Relaxed structures from a DFT study of interstitial Au in Ta2O5 (C2/c)

They can include metastable forms and reference structures, such as a clean host or a free molecule. Learned potentials proposed many of the starting structures, and made any amorphous part.

A periodic cell (AuO50Ta20, charge +1), relaxed in DD-RSH-CAM:
71
Lattice="6.4114 -7.3006 0.0282 -7.7548 -2.4335 5.341 -5.068 -7.3006 -5.3974" pbc="T T T"
Ta -0.766 -13.384 -4.103
O -5.41 -6.746 -4.067
Ta -3.663 -10.962 -3.971
Ta -3.631 -6.073 -3.968
O -1.81 -14.928 -3.371
O -1.802 -10.105 -3.373
O 2.108 -11.9 -2.798
O -4.271 -9.488 -2.828
O -7.226 -9.954 -2.675
O -0.84 -7.549 -2.619
O -0.815 -12.437 -2.549
O -3.308 -11.837 -2.03
O 3.092 -9.377 -1.989
O -3.301 -6.964 -2.024
Ta -7.903 -8.458 -1.566
O -6.079 -7.855 -1.498
O -6.094 -12.716 -1.359
Ta -1.477 -10.946 -1.428
Ta -1.483 -6.074 -1.433
Ta -4.311 -13.381 -1.317
Ta 2.094 -10.915 -1.267
O 0.302 -10.285 -1.328
Ta -4.299 -8.495 -1.298
O 0.319 -5.443 -1.331
Ta 2.121 -6.038 -1.178
O -2.5 -14.255 -0.712
O -8.919 -11.89 -0.701
O -2.489 -9.407 -0.688
O -2.48 -4.529 -0.701
O 3.939 -6.942 -0.634
O -4.951 -5.113 -0.153
O -4.957 -14.85 -0.143
O -4.977 -9.948 -0.091
O -7.909 -9.7 -0.117
O 1.455 -7.549 -0.095
O 1.433 -2.68 -0.11
O -7.87 -14.336 0.123
O -1.504 -11.916 0.111
O -1.5 -7.048 0.1
O -1.471 -2.151 0.094
O -10.355 -10.054 0.64
O -3.971 -7.608 0.647
O -3.971 -2.762 0.644
O -3.976 -12.493 0.663
O 2.456 -5.191 0.698
Au -6.965 -8.341 1.063
Ta -8.588 -11.051 1.229
Ta -2.154 -8.521 1.247
Ta -8.609 -6.039 1.228
Ta -2.115 -3.618 1.195
O -6.767 -11.601 1.347
O -0.376 -9.189 1.32
O -0.355 -4.327 1.316
Ta -4.971 -10.983 1.426
Ta 1.398 -8.552 1.421
Ta -4.826 -5.979 1.43
O -6.714 -6.417 1.584
O -3.153 -10.059 2.001
O -9.595 -7.61 1.979
O -3.103 -5.187 2.006
O 0.756 -7.045 2.546
O -5.527 -4.491 2.546
O -5.602 -9.489 2.612
O -2.157 -7.562 2.799
O -8.657 -5.093 2.775
O -4.646 -2.06 3.333
O -4.622 -6.957 3.363
Ta -2.801 -10.888 3.933
O -1.02 -10.277 4.02
Ta -2.794 -6.093 3.965
Ta -5.639 -3.614 4.117

A periodic cell (AuO50Ta20, charge +2, atomic moments summing to 0.9 μB), relaxed in r2SCAN:
71
Lattice="6.4114 -7.3006 0.0282 -7.7548 -2.4335 5.341 -5.068 -7.3006 -5.3974" pbc="T T T"
Ta -0.716 -13.421 -4.103
Ta -3.654 -10.975 -3.966
O -5.378 -6.836 -4.019
Ta -3.606 -6.085 -3.998
O -1.791 -14.958 -3.406
O -1.807 -10.107 -3.379
O -4.314 -9.47 -2.861
O 2.13 -11.896 -2.847
O -7.161 -9.996 -2.619
O -0.759 -7.544 -2.612
O -0.768 -12.463 -2.526
O -3.293 -11.833 -2.029
O 3.114 -9.393 -1.983
O -3.257 -6.955 -2.041
Ta -7.93 -8.5 -1.58
Ta -4.295 -13.399 -1.354
O -6.06 -12.661 -1.371
Ta -1.431 -10.964 -1.44
O 0.335 -10.24 -1.357
Ta -1.408 -6.075 -1.432
O 0.36 -5.337 -1.351
Ta 2.099 -10.969 -1.252
Ta -4.203 -8.481 -1.327
O -6.082 -7.835 -1.336
Ta 2.122 -6.008 -1.131
O -2.449 -14.25 -0.709
O -8.897 -11.881 -0.731
O -2.493 -9.405 -0.728
O -2.454 -4.542 -0.709
O 3.967 -6.934 -0.64
O -4.956 -14.892 -0.21
O 1.446 -7.576 -0.15
O -4.979 -5.173 -0.191
O 1.423 -2.728 -0.155
O -4.995 -9.971 -0.078
O -8.008 -9.584 -0.044
O -7.829 -14.341 0.144
O -1.48 -11.878 0.15
O -1.374 -7.067 0.103
O -1.428 -2.15 0.129
O -10.394 -10.116 0.644
O -3.824 -7.574 0.624
O -3.952 -2.807 0.644
O -3.992 -12.539 0.654
O 2.466 -5.218 0.716
Au -6.252 -8.476 0.907
Ta -8.572 -11.029 1.215
Ta -8.606 -6.051 1.227
Ta -2.079 -3.645 1.205
O -6.757 -11.67 1.301
O -0.356 -9.294 1.29
Ta -2.124 -8.536 1.259
O -0.334 -4.412 1.327
Ta 1.393 -8.591 1.384
Ta -4.851 -6 1.449
Ta -4.963 -11.092 1.485
O -6.766 -6.593 1.494
O -9.529 -7.65 1.932
O -3.163 -10.067 1.997
O -3.106 -5.203 1.999
O 0.757 -7.058 2.49
O -5.606 -4.535 2.502
O -5.658 -9.537 2.64
O -2.085 -7.574 2.823
O -8.595 -5.099 2.793
O -4.6 -6.975 3.341
O -4.649 -2.084 3.307
Ta -2.768 -10.881 3.945
O -1.001 -10.206 4.029
Ta -2.751 -6.088 3.964
Ta -5.649 -3.639 4.113
